Relaxed surfaces of CaFe8As24 (Pm-3)

Miller indices refer to the conventional cell with roughly a = 8.3 Å. A slab's termination, or an adsorbate's site, needn't be the most stable one. Unless it was free, the lattice is the bulk crystal's, which may come from another functional.

A (100) slab (48 As, 2 Ca and 16 Fe atoms), relaxed in r2SCAN:
66
Lattice="8.3137 0 0 0 8.3137 0 0 0 31.6473" pbc="T T F"
As 4.176 2.193 8.194
As 4.176 6.123 8.194
As 1.231 4.157 8.827
As 0.008 1.194 8.924
As 7.114 4.157 8.854
As 0.008 7.121 8.924
Fe 2.145 2.128 9.5
Fe 6.192 2.127 9.507
Fe 2.145 6.187 9.5
Fe 6.192 6.189 9.507
As 2.908 0.001 10.281
As 5.428 0.001 10.288
As 4.166 2.948 10.537
As 4.166 5.368 10.536
As 1.294 2.885 11.681
As 7.041 2.875 11.694
As 1.294 5.43 11.681
As 7.041 5.44 11.694
Ca 8.307 0 11.771
As 2.867 0.001 12.908
As 5.496 0.001 12.922
As 4.187 2.91 13.222
As 4.187 5.405 13.222
Fe 2.084 2.068 13.749
Fe 6.254 2.054 13.733
Fe 2.084 6.247 13.749
Fe 6.254 6.261 13.733
As 8.309 1.274 14.545
As 8.309 7.041 14.545
As 1.268 4.157 14.578
As 6.999 4.157 14.566
As 2.894 1.287 15.841
As 5.419 1.287 15.807
As 2.894 7.029 15.841
As 5.419 7.029 15.807
As 0.005 1.274 17.103
As 1.314 4.157 17.082
As 7.045 4.157 17.07
As 0.005 7.041 17.102
Fe 2.06 2.054 17.914
Fe 6.23 2.068 17.899
Fe 6.23 6.247 17.898
Fe 2.06 6.261 17.914
As 4.127 2.91 18.426
As 4.127 5.405 18.426
As 2.817 0.001 18.725
As 5.446 0.001 18.74
Ca 0.007 0 19.876
As 1.273 2.875 19.953
As 7.02 2.885 19.966
As 1.273 5.44 19.953
As 7.02 5.43 19.967
As 4.148 2.948 21.111
As 4.148 5.368 21.111
As 2.886 0.001 21.359
As 5.406 0.001 21.366
Fe 2.122 2.127 22.141
Fe 6.169 2.128 22.148
Fe 2.122 6.189 22.14
Fe 6.169 6.187 22.147
As 8.305 1.194 22.723
As 8.305 7.121 22.723
As 1.2 4.157 22.794
As 7.082 4.157 22.82
As 4.138 2.193 23.453
As 4.138 6.123 23.453

A (100) slab (48 As, 2 Ca and 16 Fe atoms), relaxed in r2SCAN with the first 28 atoms held:
66
Lattice="8.3137 0 0 0 8.3137 0 0 0 30.3985" pbc="T T F"
As 2.858 0 12.936
As 5.455 0 12.936
As 4.157 2.908 12.958
As 4.157 5.406 12.958
Fe 2.074 2.074 13.74
Fe 6.24 2.074 13.74
Fe 2.074 6.24 13.74
Fe 6.24 6.24 13.74
As 0 1.269 14.525
As 0 7.045 14.525
As 1.291 4.157 14.575
As 7.022 4.157 14.575
As 2.908 1.291 15.824
As 5.406 1.291 15.824
As 2.908 7.022 15.824
As 5.406 7.022 15.824
As 0 1.269 17.122
As 1.291 4.157 17.072
As 7.022 4.157 17.072
As 0 7.045 17.122
Fe 2.074 2.074 17.907
Fe 6.24 2.074 17.907
Fe 2.074 6.24 17.907
Fe 6.24 6.24 17.907
As 2.858 0 18.712
As 5.455 0 18.712
As 4.157 2.908 18.689
As 4.157 5.406 18.689
As 2.868 1.297 7.441
As 5.446 7.017 7.441
As 5.307 1.181 7.622
As 3.007 7.133 7.622
As 1.223 4.151 8.911
As 7.091 4.163 8.911
As 8.312 1.199 9.024
As 0.001 7.115 9.024
Fe 2.041 2.1 9.538
Fe 6.267 2.088 9.545
Fe 2.047 6.225 9.545
Fe 6.272 6.214 9.538
As 2.885 0.011 10.344
As 5.428 8.302 10.344
As 4.157 2.919 10.364
As 4.157 5.395 10.364
As 1.272 2.878 11.698
As 7.039 2.877 11.699
As 1.275 5.437 11.699
As 7.042 5.436 11.698
Ca 0 0 11.795
Ca 0 0 19.935
As 1.264 2.9 19.906
As 7.05 2.9 19.906
As 1.264 5.414 19.906
As 7.05 5.414 19.906
As 2.885 0 21.335
As 5.429 0 21.335
As 4.157 2.928 21.304
As 4.157 5.386 21.304
Fe 2.012 2.122 22.031
Fe 6.302 2.122 22.031
Fe 2.012 6.192 22.031
Fe 6.302 6.192 22.031
As 0 1.211 22.736
As 0 7.103 22.736
As 1.23 4.157 22.825
As 7.083 4.157 22.825
